Relaxed structures: Pm-3m ScPt(110) on Fm-3m TiC(100)

6 cells of ScPt(110) on 10 of TiC(100), with [001] along [01-2]; the film is strained by +4.2% and −1.8% in the plane and −0.4% along its normal. The learned potential PET-MAD placed the film on the substrate, for up to three pairs of terminations. DFT then relaxed up to 6 Å on each side of the interface, with the rest of the substrate held and the rest of the film rigid, and the same atoms of each slab alone.

The strained slab of Pm-3m ScPt(110) alone (30 Pt and 30 Sc atoms), relaxed in r2SCAN+rVV10:
60
Lattice="3.0589 9.1767 0 -9.1767 3.0589 0 0 0 22.4" pbc="T T F"
Sc 0.057 2.485 6.606
Sc -4.53 4.015 6.605
Sc 1.079 5.544 6.606
Sc -3.511 7.074 6.606
Sc 2.097 8.603 6.605
Sc -2.491 10.132 6.607
Pt -2.742 1.719 6.806
Pt -7.331 3.249 6.806
Pt -1.724 4.779 6.806
Pt -6.312 6.308 6.807
Pt -0.702 7.836 6.806
Pt -5.29 9.367 6.806
Pt -0.435 0.948 8.853
Pt -5.02 2.481 8.853
Sc -2.246 3.253 8.907
Pt 0.585 4.009 8.853
Sc -6.835 4.783 8.907
Pt -4.004 5.538 8.853
Sc -1.226 6.312 8.907
Pt 1.609 7.067 8.852
Sc -5.815 7.842 8.908
Pt -2.98 8.595 8.852
Sc -0.207 9.37 8.907
Sc -4.795 10.901 8.907
Pt -2.855 1.757 11.2
Sc -0.051 2.522 11.2
Pt -7.444 3.286 11.2
Sc -4.64 4.051 11.2
Pt -1.836 4.816 11.2
Sc 0.968 5.58 11.2
Pt -6.424 6.345 11.2
Sc -3.62 7.11 11.2
Pt -0.816 7.875 11.2
Sc 1.988 8.639 11.2
Pt -5.405 9.404 11.2
Sc -2.6 10.169 11.2
Pt -0.566 0.993 13.531
Pt -5.154 2.522 13.531
Sc -2.348 3.287 13.488
Pt 0.454 4.052 13.531
Sc -6.936 4.816 13.488
Pt -4.135 5.581 13.531
Sc -1.328 6.345 13.488
Pt 1.474 7.111 13.531
Sc -5.916 7.875 13.488
Pt -3.115 8.64 13.531
Sc -0.308 9.404 13.488
Sc -4.896 10.934 13.488
Pt -2.863 1.759 15.585
Pt -7.452 3.289 15.585
Pt -1.844 4.818 15.585
Pt -6.432 6.348 15.585
Pt -0.824 7.877 15.585
Pt -5.412 9.406 15.585
Sc -0.056 2.523 15.771
Sc -4.644 4.052 15.771
Sc 0.964 5.582 15.771
Sc -3.624 7.111 15.771
Sc 1.984 8.64 15.771
Sc -2.605 10.17 15.771
